Relaxed structures from a DFT study of one Ag atom on free-standing monolayer h-BN with a single B vacancy whose 3 rim atoms are replaced by O

They can include metastable forms and reference structures, such as a clean host or a free molecule. Learned potentials proposed many of the starting structures, and made any amorphous part.

A slab (AgB35N33O3, net moment 1 μB), relaxed in r2SCAN+rVV10:
72
Lattice="14.9964 0 0 -7.4982 12.9873 0 0 0 14" pbc="T T F"
N 6.234 7.961 5.644
N 8.726 7.961 5.643
B 7.48 8.696 5.647
N -5.009 10.111 5.648
N 4.972 10.111 5.649
N 7.48 10.163 5.64
B -6.236 10.865 5.643
B 6.2 10.865 5.644
O -6.179 12.231 5.641
O 6.143 12.231 5.642
B 4.983 0.014 5.67
B 7.48 0.016 5.673
B 9.977 0.014 5.669
N 2.442 1.435 5.663
N 12.519 1.435 5.663
N 4.969 1.456 5.67
N 7.48 1.459 5.671
N 9.991 1.456 5.668
O -0.018 1.558 5.666
B -1.235 2.188 5.667
B 1.199 2.188 5.667
B 3.705 2.164 5.668
B 6.224 2.178 5.67
B 8.736 2.178 5.67
B 11.255 2.164 5.667
N -1.268 3.631 5.67
N 1.232 3.631 5.67
N 3.724 3.613 5.669
N 6.228 3.621 5.668
N 8.732 3.621 5.667
N 11.237 3.613 5.668
B 2.481 4.345 5.67
B 4.977 4.338 5.667
B 7.48 4.343 5.665
B 9.984 4.338 5.666
B 12.479 4.345 5.669
B -0.018 4.352 5.672
N -2.519 5.788 5.669
N -0.018 5.792 5.673
N 2.482 5.788 5.67
N 4.981 5.786 5.662
N 7.48 5.788 5.659
N 9.979 5.786 5.661
B -1.269 6.51 5.672
B 1.233 6.51 5.672
B 3.732 6.507 5.665
B 6.232 6.511 5.656
B 8.728 6.511 5.656
B 11.228 6.507 5.665
N -3.767 7.95 5.661
N 3.731 7.95 5.661
N -1.268 7.951 5.672
N 1.231 7.952 5.672
B -2.516 8.671 5.668
B -0.018 8.673 5.673
B 2.48 8.671 5.668
B 4.978 8.671 5.653
B 9.982 8.671 5.652
N -2.513 10.113 5.668
N -0.018 10.116 5.673
N 2.477 10.113 5.667
B -3.758 10.834 5.661
B -1.266 10.838 5.672
B 1.229 10.838 5.672
B 3.722 10.834 5.661
N -3.76 12.276 5.664
N -1.266 12.281 5.673
N 1.23 12.281 5.672
N 3.723 12.276 5.663
B -5.024 12.971 5.657
B 4.988 12.971 5.657
Ag 7.509 9.769 8.36

A slab (AgB35N33O3, net moment 1 μB), relaxed in r2SCAN+rVV10:
72
Lattice="14.9964 0 0 -7.4982 12.9873 0 0 0 14" pbc="T T F"
B 5.001 0 5.865
B 7.497 0.001 5.869
B 9.993 0 5.865
N 2.459 1.421 5.857
N 4.986 1.442 5.865
N 7.497 1.444 5.869
N 10.008 1.442 5.864
N 12.535 1.421 5.856
O -0.001 1.543 5.856
B -1.223 2.178 5.858
B 1.221 2.178 5.858
B 3.724 2.151 5.864
B 6.242 2.164 5.869
B 8.752 2.164 5.869
B 11.27 2.151 5.863
N -1.251 3.617 5.856
N 1.249 3.617 5.857
N 3.741 3.599 5.864
N 6.245 3.607 5.87
N 8.748 3.607 5.87
N 11.253 3.599 5.864
B -2.502 4.332 5.863
B -0.001 4.338 5.861
B 2.499 4.332 5.864
B 4.994 4.325 5.869
B 7.497 4.329 5.871
B 10 4.325 5.868
N -2.502 5.773 5.867
N -0.001 5.777 5.866
N 2.499 5.773 5.867
N 4.998 5.772 5.87
N 7.497 5.774 5.871
N 9.995 5.772 5.869
B -1.252 6.495 5.869
B 1.25 6.495 5.869
B 3.749 6.493 5.869
B 6.249 6.499 5.87
B 8.745 6.499 5.87
B 11.245 6.493 5.869
N -3.75 7.935 5.868
N -1.251 7.937 5.871
N 1.248 7.937 5.871
N 3.748 7.935 5.869
N 6.252 7.947 5.867
N 8.742 7.947 5.867
B -4.999 8.656 5.867
B -2.5 8.656 5.87
B -0.001 8.658 5.872
B 2.497 8.656 5.87
B 4.996 8.656 5.867
B 7.497 8.686 5.867
N -4.993 10.097 5.861
N -2.497 10.099 5.868
N -0.001 10.101 5.871
N 2.494 10.099 5.868
N 4.99 10.097 5.861
N 7.497 10.146 5.862
B -6.225 10.84 5.864
B -3.742 10.818 5.865
B -1.249 10.823 5.87
B 1.246 10.823 5.87
B 3.74 10.818 5.864
B 6.222 10.84 5.864
O -6.163 12.216 5.865
O 6.16 12.216 5.863
N -3.743 12.262 5.859
N -1.25 12.266 5.868
N 1.247 12.266 5.868
N 3.74 12.262 5.859
B -5.002 12.957 5.862
B 5 12.957 5.861
Ag -0.002 0.004 8.144

A slab (AgB35N33O3, net moment 1 μB), relaxed in r2SCAN+rVV10:
72
Lattice="14.9964 0 0 -7.4982 12.9873 0 0 0 14" pbc="T T F"
O 6.321 11.01 5.668
Ag 6.773 12.868 6.517
B 6.276 10.509 6.895
N 4.999 10.073 7.547
N 7.533 10.081 7.619
B 12.45 0.109 7.728
B -6.23 10.795 7.749
B 3.792 10.831 7.71
O -6.157 12.197 7.66
B 4.996 8.67 7.841
N 3.768 12.305 7.778
N 2.433 1.429 7.931
O -0.039 1.594 7.948
N 6.253 7.945 7.928
B 7.512 8.673 7.915
N 2.525 10.132 7.924
B -5.014 12.956 7.855
B 4.994 0.014 8.029
B 10.007 0.026 7.971
N 4.972 1.456 8.033
B 1.213 2.207 8.001
B 3.709 2.163 8.015
N 3.75 7.952 8.019
B 2.513 8.688 8.016
N -4.991 10.104 8.018
B -3.746 10.829 8.045
B 1.273 10.847 8.008
N -3.753 12.275 7.976
N 1.259 12.293 8.009
B 7.502 0.021 8.06
N 7.488 1.464 8.098
N 9.998 1.47 8.106
N 12.497 1.507 8.064
B -1.26 2.25 8.107
B 6.23 2.18 8.089
B 8.739 2.186 8.149
N 1.238 3.637 8.126
N 3.727 3.61 8.075
N 6.234 3.62 8.124
B 4.984 4.34 8.1
B 2.494 4.355 8.117
N 2.496 5.794 8.144
N 4.991 5.782 8.091
B 3.749 6.516 8.089
B 6.244 6.514 8.069
N 1.259 7.969 8.13
N 8.748 7.952 8.141
B -4.999 8.668 8.141
N -2.493 10.122 8.136
N 0.015 10.129 8.097
B -1.24 10.844 8.101
N -1.25 12.287 8.065
B 11.231 2.212 8.172
N 8.737 3.627 8.223
B 7.485 4.348 8.179
B -0.003 4.376 8.222
N 7.49 5.788 8.171
B 1.256 6.529 8.177
B 8.737 6.516 8.214
N -3.747 7.961 8.25
N -1.243 7.968 8.237
B -2.497 8.682 8.212
B 0.01 8.688 8.155
N 11.236 3.645 8.293
N -1.26 3.663 8.265
B -2.517 4.375 8.311
B 9.981 4.36 8.281
N -2.503 5.809 8.332
N 0.002 5.81 8.251
N 9.989 5.799 8.3
B -3.758 6.524 8.304
B -1.25 6.53 8.281

A slab (B35N33O3), relaxed in r2SCAN+rVV10:
71
Lattice="14.9964 0 0 -7.4982 12.9873 0 0 0 14" pbc="T T F"
B 4.999 -0.001 6.999
B 7.497 0.001 6.988
B 9.994 -0.001 6.999
N 2.458 1.42 7.022
N 4.986 1.441 7.003
N 7.497 1.444 6.993
N 10.008 1.441 7.003
N 12.535 1.42 7.022
O -0.001 1.544 7.026
B 3.721 2.15 7.01
B 11.272 2.15 7.01
B -1.218 2.174 7.02
B 1.216 2.174 7.021
B 6.241 2.163 6.997
B 8.752 2.163 6.997
N -1.251 3.617 7.008
N 1.248 3.617 7.009
N 3.74 3.598 7.004
N 6.245 3.607 6.998
N 8.748 3.607 6.997
N 11.253 3.598 7.003
B -2.501 4.331 6.999
B -0.002 4.338 7.001
B 2.498 4.331 7.001
B 4.993 4.325 6.999
B 7.497 4.329 6.997
B 10 4.325 6.997
N -2.502 5.773 6.987
N -0.002 5.777 6.984
N 2.499 5.773 6.989
N 4.998 5.772 6.996
N 7.497 5.774 6.998
N 9.995 5.772 6.994
B -1.252 6.495 6.98
B 1.249 6.495 6.981
B 3.748 6.493 6.991
B 6.249 6.5 7
B 8.744 6.5 6.999
B 11.245 6.493 6.988
N -3.75 7.935 6.987
N -1.251 7.937 6.971
N 1.248 7.937 6.972
N 3.747 7.935 6.989
N 6.251 7.948 7.006
N 8.742 7.948 7.005
B -4.999 8.657 7.001
B -2.5 8.657 6.98
B -0.002 8.658 6.97
B 2.497 8.657 6.981
B 4.996 8.657 7.002
B 7.497 8.688 7.012
N -4.993 10.097 7.01
N -2.497 10.099 6.984
N -0.002 10.101 6.971
N 2.493 10.099 6.985
N 4.99 10.097 7.011
N 7.497 10.147 7.024
B -6.226 10.847 7.022
B -3.743 10.819 7.001
B -1.249 10.823 6.979
B 1.246 10.823 6.98
B 3.74 10.819 7.002
B 6.223 10.847 7.023
O -6.163 12.215 7.028
O 6.159 12.215 7.03
N -3.743 12.262 7.009
N -1.25 12.266 6.986
N 1.247 12.266 6.986
N 3.74 12.262 7.009
B -5.009 12.954 7.021
B 5.006 12.954 7.022
